Relaxed surfaces of BiSbTe3 (P21/m)

Miller indices refer to the conventional cell with roughly a = 7.5 Å, b = 4.3 Å, c = 10.7 Å, beta = 103.5°. A slab's termination, or an adsorbate's site, needn't be the most stable one. Unless it was free, the lattice is the bulk crystal's, which may come from another functional.

A (001) slab (2 Bi, 2 Sb and 6 Te atoms), relaxed in r2SCAN+rVV10:
10
Lattice="4.3403 0 0 0 7.5176 0 0 0 21.9293" pbc="T T F"
Te 3.255 0.571 7.241
Te 1.085 4.427 7.243
Sb 1.085 6.855 8.855
Bi 3.255 3.143 9.027
Te 3.255 5.679 10.933
Te 1.085 1.839 10.996
Bi 1.085 4.374 12.902
Sb 3.255 0.662 13.074
Te 3.255 3.091 14.686
Te 1.085 6.946 14.688
